Relaxed structures: Pca21 CoAsS(120) on I-42d CuInS2(101)

1 cell of CoAsS(120) on 2 of CuInS2(101), with [001] along [010]; the film is strained by −0.1% and −0.8% in the plane and +0.3% along its normal. The learned potential PET-MAD placed the film on the substrate, for up to three pairs of terminations. DFT then relaxed up to 6 Å on each side of the interface, with the rest of the substrate held and the rest of the film rigid, and the same atoms of each slab alone.

The interface (36 As, 36 Co, 20 Cu, 20 In and 76 S atoms), relaxed in r2SCAN+rVV10:
188
Lattice="5.4971 0 0 0 12.3887 0 0 0 60.48" pbc="T T F"
S 1.465 2.058 6.659
S 4.213 8.253 6.659
Cu 5.491 0.662 7.296
Cu 2.743 6.857 7.296
Cu 0.31 3.42 7.947
Cu 3.058 9.614 7.947
S 1.242 5.568 8.126
S 3.99 11.762 8.126
In 2.645 1.441 8.707
In 5.393 7.635 8.707
S 4.224 3.237 9.49
S 1.476 9.432 9.49
In 2.75 5.154 10.075
In 0.001 11.348 10.075
S 1.394 0.859 10.814
S 4.143 7.053 10.814
Cu 0.013 2.629 11.297
Cu 2.761 8.823 11.297
S 1.215 4.486 11.909
S 3.963 10.68 11.909
Cu 2.748 0.145 12.524
Cu 0 6.339 12.524
S 4.123 1.927 12.997
S 1.374 8.122 12.997
In 2.748 3.852 13.756
In 0 10.046 13.756
S 4.282 5.705 14.372
S 1.534 11.899 14.372
In 0 1.364 14.987
In 2.748 7.559 14.987
S 1.374 3.289 15.746
S 4.123 9.483 15.746
Cu 0 5.071 16.219
Cu 2.748 11.266 16.219
S 3.963 0.73 16.835
S 1.215 6.925 16.835
Cu 2.748 2.584 17.451
Cu 0 8.778 17.451
S 4.123 4.367 17.923
S 1.374 10.561 17.923
In 0 0.097 18.682
In 2.748 6.291 18.682
S 1.534 1.95 19.298
S 4.282 8.144 19.298
In 0 3.803 19.914
In 2.748 9.998 19.914
S 1.374 5.728 20.672
S 4.123 11.922 20.672
Cu 2.748 1.316 21.145
Cu 0 7.51 21.145
S 3.963 3.17 21.761
S 1.215 9.364 21.761
Cu 2.748 5.023 22.377
Cu 0 11.217 22.377
S 1.374 0.611 22.85
S 4.123 6.806 22.85
In 0 2.536 23.608
In 2.748 8.73 23.608
S 1.534 4.389 24.224
S 4.282 10.584 24.224
In 2.748 0.048 24.84
In 0 6.243 24.84
S 4.113 1.984 25.571
S 1.381 8.184 25.595
Cu 2.75 3.759 26.055
Cu 5.474 9.95 26.099
S 3.987 5.584 26.694
S 1.181 11.827 26.664
Cu 2.924 7.528 27.192
Cu 0.002 1.317 27.309
S 1.312 3.155 27.694
S 4.178 9.293 27.864
In 2.77 11.261 28.513
In 5.442 5.064 28.689
S 1.614 6.934 28.942
S 4.144 0.767 29.042
In 2.684 2.688 29.676
In 0.224 8.934 29.855
S 1.03 11.252 30.374
S 4.854 3.421 30.641
S 4.772 6.354 30.996
Co 1.321 7.025 31.238
As 3.563 10.573 31.462
S 2.143 4.873 31.569
As 3.317 8.033 31.709
Co 4.189 4.683 32.383
Co 1.561 10.598 32.558
As 0.811 4.268 33.329
S 4.919 10.421 33.322
S 4.938 1.192 33.377
As 0.753 7.411 33.432
Co 1.419 2.022 33.743
Co 4.168 8.318 33.846
As 3.57 2.938 33.896
S 2.171 12.261 33.965
As 3.533 6.099 34.098
S 2.106 9.15 34.114
Co 4.223 11.995 34.845
Co 1.446 5.797 35.017
S 4.859 5.505 35.843
As 0.824 11.699 35.803
As 0.791 2.434 35.895
S 4.86 8.64 35.932
Co 4.195 3.37 36.197
Co 1.452 9.476 36.185
As 3.559 1.14 36.508
S 2.114 4.199 36.48
As 3.562 10.427 36.491
S 2.107 7.327 36.556
Co 4.199 7.051 37.367
Co 1.451 0.832 37.489
S 4.858 0.559 38.319
As 0.803 6.739 38.323
S 4.858 3.682 38.368
As 0.805 9.859 38.374
Co 1.449 4.507 38.639
Co 4.201 10.814 38.709
S 2.108 2.371 39.027
As 3.554 5.456 38.972
As 3.554 8.582 39.022
S 2.108 11.638 38.976
Co 4.199 2.098 39.855
Co 1.451 8.268 39.977
As 0.803 1.786 40.811
S 4.858 7.994 40.807
As 0.805 4.906 40.862
S 4.858 11.118 40.856
Co 1.449 11.942 41.127
Co 4.201 5.861 41.197
As 3.554 0.502 41.46
As 3.554 3.629 41.51
S 2.108 6.685 41.464
S 2.108 9.806 41.515
Co 4.199 9.533 42.343
Co 1.451 3.314 42.465
S 4.858 3.041 43.295
S 4.858 6.164 43.344
As 0.803 9.222 43.299
As 0.805 12.341 43.35
Co 1.449 6.989 43.615
Co 4.201 0.907 43.685
As 3.554 7.938 43.948
S 2.108 1.732 43.952
S 2.108 4.853 44.003
As 3.554 11.065 43.998
Co 4.199 4.58 44.831
Co 1.451 10.75 44.953
S 4.858 1.211 45.832
As 0.803 4.268 45.787
As 0.805 7.388 45.838
S 4.858 10.476 45.783
Co 1.449 2.036 46.103
Co 4.201 8.343 46.173
As 3.554 2.985 46.436
S 2.108 9.167 46.44
As 3.554 6.111 46.486
S 2.108 12.288 46.491
Co 4.199 12.015 47.319
Co 1.451 5.797 47.441
As 0.817 2.41 48.333
S 4.861 5.529 48.253
S 4.869 8.652 48.319
As 0.805 11.697 48.303
Co 4.209 3.386 48.63
Co 1.444 9.469 48.59
S 2.12 4.2 48.893
As 3.54 10.415 48.914
As 3.568 1.144 49.017
S 2.121 7.361 48.955
Co 4.186 7.076 49.764
Co 1.456 0.835 49.968
S 4.877 3.722 50.712
As 0.778 6.744 50.687
S 4.896 0.554 50.845
As 0.773 9.891 50.904
Co 1.438 4.539 50.972
Co 4.147 10.835 51.048
As 3.51 5.475 51.338
S 2.159 11.63 51.431
S 2.132 2.398 51.546
As 3.509 8.617 51.528
Co 4.282 2.247 52.103
Co 1.381 8.123 52.352
As 0.636 4.936 53.132
S 4.907 7.919 53.222
As 0.656 2.404 53.367
Co 4.107 5.932 53.438
S 2.132 6.603 53.885

The strained slab of Pca21 CoAsS(120) alone (36 As, 36 Co and 36 S atoms), relaxed in r2SCAN+rVV10:
108
Lattice="5.4971 0 0 0 12.3887 0 0 0 36" pbc="T T F"
S 4.985 6.308 6.538
Co 1.455 6.99 6.964
As 3.528 10.544 6.991
S 2.239 4.979 7.182
As 3.473 8.056 7.233
Co 4.209 4.799 8.052
Co 1.588 10.637 8.279
As 0.844 4.302 8.876
S 4.926 10.5 8.872
S 4.979 1.285 8.969
As 0.811 7.449 9.062
Co 1.467 2.091 9.357
Co 4.228 8.374 9.407
As 3.599 3.023 9.521
S 2.215 12.36 9.579
As 3.574 6.173 9.716
S 2.165 9.178 9.694
Co 4.264 12.073 10.437
Co 1.487 5.834 10.615
S 4.909 5.561 11.448
As 0.869 11.771 11.388
As 0.84 2.492 11.499
S 4.91 8.71 11.52
Co 4.244 3.434 11.807
Co 1.504 9.535 11.765
As 3.608 1.204 12.108
S 2.161 4.256 12.09
As 3.609 10.497 12.075
S 2.157 7.385 12.156
Co 4.25 7.112 12.965
Co 1.502 0.893 13.087
S 4.908 0.62 13.917
As 0.854 6.8 13.921
S 4.909 3.743 13.966
As 0.856 9.92 13.973
Co 1.499 4.568 14.237
Co 4.252 10.875 14.307
S 2.159 2.432 14.625
As 3.604 5.517 14.57
As 3.605 8.643 14.62
S 2.158 11.699 14.574
Co 4.25 2.159 15.453
Co 1.502 8.329 15.575
As 0.854 1.847 16.409
S 4.908 8.055 16.405
As 0.856 4.967 16.46
S 4.909 11.179 16.454
Co 1.499 12.003 16.725
Co 4.252 5.922 16.795
As 3.604 0.564 17.058
As 3.605 3.69 17.108
S 2.158 6.746 17.062
S 2.159 9.867 17.113
Co 4.25 9.594 17.941
Co 1.502 3.375 18.063
As 0.856 0.014 18.948
S 4.908 3.102 18.893
S 4.909 6.225 18.942
As 0.854 9.283 18.897
Co 1.499 7.05 19.213
Co 4.252 0.968 19.283
As 3.604 7.999 19.546
S 2.158 1.793 19.55
S 2.159 4.914 19.601
As 3.605 11.126 19.596
Co 4.25 4.641 20.429
Co 1.502 10.811 20.551
S 4.909 1.272 21.43
As 0.854 4.329 21.385
As 0.856 7.449 21.436
S 4.908 10.537 21.381
Co 1.499 2.097 21.701
Co 4.252 8.404 21.771
As 3.604 3.046 22.034
S 2.158 9.228 22.038
As 3.605 6.172 22.084
S 2.159 12.349 22.089
Co 4.25 12.076 22.917
Co 1.502 5.858 23.039
As 0.867 2.471 23.931
S 4.912 5.59 23.851
S 4.919 8.713 23.917
As 0.856 11.758 23.901
Co 4.259 3.447 24.228
Co 1.495 9.53 24.188
S 2.17 4.261 24.491
As 3.59 10.476 24.512
As 3.619 1.205 24.616
S 2.172 7.422 24.553
Co 4.236 7.137 25.362
Co 1.507 0.896 25.567
S 4.927 3.783 26.31
As 0.829 6.805 26.285
S 4.946 0.615 26.443
As 0.824 9.952 26.502
Co 1.489 4.6 26.57
Co 4.198 10.896 26.646
As 3.561 5.536 26.936
S 2.209 11.691 27.029
S 2.183 2.459 27.144
As 3.559 8.678 27.126
Co 4.333 2.308 27.701
Co 1.432 8.184 27.95
As 0.686 4.997 28.73
S 4.958 7.98 28.82
As 0.707 2.465 28.965
Co 4.158 5.993 29.037
S 2.182 6.664 29.483

The interface (36 As, 36 Co, 20 Cu, 20 In and 76 S atoms), relaxed in r2SCAN+rVV10:
188
Lattice="5.4971 0 0 0 12.3887 0 0 0 61.44" pbc="T T F"
S 1.353 5.666 6.774
S 4.101 11.86 6.774
S 4.359 3.288 7.974
S 1.611 9.483 7.974
In 3.139 1.217 8.058
In 0.39 7.411 8.058
In 2.766 5.019 8.639
In 0.017 11.214 8.639
S 1.266 0.827 9.556
S 4.014 7.021 9.556
Cu 5.394 2.672 9.914
Cu 2.646 8.867 9.914
S 1.237 4.461 10.558
S 3.985 10.655 10.558
Cu 2.767 0.115 11.16
Cu 0.018 6.309 11.16
S 4.109 1.922 11.67
S 1.361 8.117 11.67
In 2.748 3.852 12.418
In 0 10.046 12.418
S 4.282 5.705 13.034
S 1.534 11.899 13.034
In 0 1.364 13.649
In 2.748 7.559 13.649
S 1.374 3.289 14.408
S 4.123 9.483 14.408
Cu 0 5.071 14.881
Cu 2.748 11.266 14.881
S 3.963 0.73 15.497
S 1.215 6.925 15.497
Cu 2.748 2.584 16.112
Cu 0 8.778 16.112
S 4.123 4.367 16.585
S 1.374 10.561 16.585
In 0 0.097 17.344
In 2.748 6.291 17.344
S 1.534 1.95 17.96
S 4.282 8.144 17.96
In 0 3.803 18.576
In 2.748 9.998 18.576
S 1.374 5.728 19.334
S 4.123 11.922 19.334
Cu 2.748 1.316 19.807
Cu 0 7.51 19.807
S 3.963 3.17 20.423
S 1.215 9.364 20.423
Cu 2.748 5.023 21.039
Cu 0 11.217 21.039
S 1.374 0.611 21.512
S 4.123 6.806 21.512
In 0 2.536 22.27
In 2.748 8.73 22.27
S 1.534 4.389 22.886
S 4.282 10.584 22.886
In 2.748 0.048 23.502
In 0 6.243 23.502
S 4.123 1.972 24.261
S 1.374 8.167 24.261
Cu 2.748 3.755 24.733
Cu 0 9.95 24.733
S 3.963 5.609 25.349
S 1.215 11.803 25.349
Cu 0.006 1.282 25.97
Cu 2.713 7.449 25.991
S 1.42 3.03 26.443
S 4.143 9.201 26.449
In 0.057 4.957 27.131
In 2.82 11.17 27.144
S 4.253 0.696 27.807
S 1.529 6.834 27.877
In 5.435 8.665 28.521
In 2.648 2.475 28.56
S 4.185 4.392 29.098
S 1.298 10.71 29.055
Cu 0.363 0.372 29.318
Cu 3.011 6.281 29.567
S 3.833 8.294 30.399
S 1.45 1.823 30.574
Cu 0.09 3.526 30.694
Cu 1.898 9.385 30.806
S 2.36 5.915 31.757
Co 4.396 6.776 31.96
As 1.005 7.758 32.259
S 5.134 4.794 32.437
As 0.837 10.876 32.367
Co 1.607 4.489 33.266
Co 4.458 10.595 33.538
As 3.713 4.039 34.1
As 3.738 7.217 34.148
S 2.302 10.304 34.073
S 2.377 1.043 34.19
Co 1.64 8.156 34.496
Co 4.361 1.859 34.562
As 0.992 2.775 34.731
S 5.068 8.975 34.777
S 5.096 12.187 34.844
As 0.988 5.952 34.875
Co 1.658 11.856 35.662
Co 4.384 5.621 35.771
S 2.309 5.349 36.62
As 3.753 11.539 36.608
As 3.735 2.271 36.698
S 2.308 8.479 36.65
Co 4.4 9.299 36.917
Co 1.643 3.214 36.997
As 1.006 10.259 37.249
As 1.012 0.989 37.309
S 5.058 4.041 37.268
S 5.055 7.165 37.316
Co 1.654 6.892 38.143
Co 4.404 0.673 38.264
S 2.313 0.399 39.094
S 2.313 3.523 39.143
As 3.756 6.58 39.098
As 3.758 9.7 39.15
Co 4.401 4.348 39.414
Co 1.657 10.655 39.484
As 1.009 5.296 39.748
S 5.061 2.211 39.802
As 1.01 8.423 39.797
S 5.06 11.479 39.752
Co 1.654 1.938 40.631
Co 4.404 8.108 40.752
As 3.756 1.627 41.586
As 3.758 4.747 41.638
S 2.313 7.835 41.582
S 2.313 10.958 41.631
Co 4.401 11.783 41.902
Co 1.657 5.701 41.972
As 1.009 0.343 42.236
S 5.06 6.526 42.239
As 1.01 3.47 42.285
S 5.061 9.647 42.29
Co 1.654 9.374 43.119
Co 4.404 3.155 43.24
S 2.313 2.881 44.07
S 2.313 6.005 44.119
As 3.756 9.062 44.074
As 3.758 12.182 44.126
Co 4.401 6.83 44.39
Co 1.657 0.748 44.46
S 5.06 1.573 44.727
As 1.009 7.779 44.724
S 5.061 4.693 44.778
As 1.01 10.905 44.773
Co 1.654 4.42 45.607
Co 4.404 10.591 45.728
S 2.313 1.052 46.607
As 3.756 4.109 46.562
As 3.758 7.229 46.614
S 2.313 10.317 46.558
Co 4.401 1.877 46.878
Co 1.657 8.184 46.948
As 1.009 2.825 47.212
S 5.06 9.008 47.216
As 1.01 5.952 47.261
S 5.061 12.129 47.266
Co 1.654 11.856 48.095
Co 4.404 5.637 48.217
S 2.317 5.37 49.029
As 3.769 2.25 49.109
S 2.324 8.493 49.095
As 3.758 11.538 49.078
Co 1.664 3.227 49.406
Co 4.397 9.309 49.365
S 5.072 4.041 49.668
S 5.074 7.202 49.73
As 0.995 10.256 49.689
As 1.024 0.984 49.793
Co 1.641 6.917 50.54
Co 4.409 0.676 50.744
S 2.332 3.562 51.488
As 3.73 6.585 51.463
S 2.351 0.395 51.621
Co 4.391 4.379 51.748
As 3.726 9.732 51.68
Co 1.603 10.675 51.823
As 0.966 5.315 52.113
S 5.111 11.471 52.207
S 5.085 2.239 52.321
As 0.964 8.458 52.303
Co 1.737 2.087 52.878
Co 4.334 7.963 53.127
As 3.588 4.777 53.907
S 2.363 7.759 53.998
As 3.608 2.245 54.143
Co 1.562 5.773 54.214
S 5.084 6.444 54.66
